Relaxed structures: IrO2 on AlGaAs2(110)

The contact is strained to fit the semiconductor's face, in one or more orientations, and the learned potential PET-MAD chose the terminations. DFT then relaxed each cell, with the semiconductor's middle held.

A periodic cell with two interfaces (Al15As25Ga12Ir13O37), relaxed in r2SCAN:
102
Lattice="0 5.6667 0 -8.0294 0 0 -1.8677 -2.267 36.9961" pbc="T T T"
Al -6.022 2.833 0
Al -2.007 2.833 0
As -4.015 4.245 0
As 0 4.245 0
Ga -8.029 0 2.007
Ga -4.015 0 2.007
As -6.022 1.422 2.007
As -2.007 1.422 2.007
Al -6.022 2.833 4.015
Al -2.007 2.833 4.015
As -8.029 4.245 4.015
As -4.015 4.245 4.015
Ga -8.029 0 6.022
Ga -4.015 0 6.022
As -6.022 1.422 6.022
As -2.007 1.422 6.022
As -4.011 4.168 7.893
Al -1.966 2.86 7.991
Al -6.051 2.819 8.061
As -8.038 4.348 8.206
Ga -3.78 -0.289 9.973
As -5.815 1.214 9.955
As -2.139 1.582 10.072
Ga -8.025 0.223 10.374
As -3.152 3.391 11.51
As -5.534 2.905 11.617
O -8.066 -0.452 12.009
Al -8.208 -0.022 13.659
O -1.923 -0.227 14.108
O -7.376 1.535 14.116
O -4.627 3.54 14.175
Al -5.696 2.102 14.378
Al -2.951 4.047 14.477
O -4.649 0.73 14.681
O -1.998 2.624 14.725
O -7.358 4.446 14.686
Ir -5.521 -0.937 15.541
Ir -2.779 0.96 15.562
Ir -8.19 2.788 15.55
O -6.196 2.846 16.119
O -3.519 -0.89 16.155
O -0.966 1.158 16.388
O -6.329 0.199 16.91
O -3.623 2.069 16.914
O -0.946 3.978 16.897
Ir -8.157 -0.035 17.717
Ir -5.452 1.812 17.727
Ir -2.774 3.701 17.736
O -7.311 1.615 18.533
O -4.616 3.471 18.528
O -1.963 -0.305 18.552
O -4.599 0.636 19.046
O -7.295 4.412 18.987
O -1.948 2.525 19.069
Ir -5.452 -1.008 19.831
Ir -2.779 0.886 19.899
Ir -8.16 2.798 19.869
O -8.975 1.141 20.726
O -6.328 3.059 20.667
O -3.667 -0.747 20.757
O -6.333 0.21 21.03
O -3.62 2.115 21.167
O -9.022 4.03 21.167
Ir -5.51 1.808 21.914
Ir -8.051 -0.039 22.014
Ir -2.767 3.693 22.049
O -7.21 1.504 22.823
O -4.576 3.19 23.118
O -1.672 -0.297 23.265
O -4.666 0.614 23.29
O -7.248 -1.211 23.4
O -1.706 2.659 23.369
Ir -5.376 -1.033 24.233
Al -8.812 3.974 24.264
Al -1.643 1.244 24.539
As -4.767 1.636 24.779
O -3.615 -0.982 25.205
O -5.823 2.992 25.291
O -8.745 -0.234 25.509
O -5.794 0.468 25.534
O -3.215 1.64 25.454
O -8.847 2.606 25.56
As -3.724 -1.149 26.987
As -8.066 -0.745 27.143
Ga -1.69 3.17 27.108
Ga -5.972 3.617 27.11
Al -3.885 0.517 28.87
As -5.869 2.001 28.953
Al -7.879 0.69 29.08
As -1.905 1.892 29.098
As -7.89 -0.845 30.974
As -3.875 -0.845 30.974
Ga -5.882 3.4 30.974
Ga -1.868 3.4 30.974
Al -7.89 0.566 32.981
Al -3.875 0.566 32.981
As -5.882 1.978 32.981
As -1.868 1.978 32.981
As -7.89 -0.845 34.989
As -3.875 -0.845 34.989
Ga -5.882 3.4 34.989
Ga -1.868 3.4 34.989
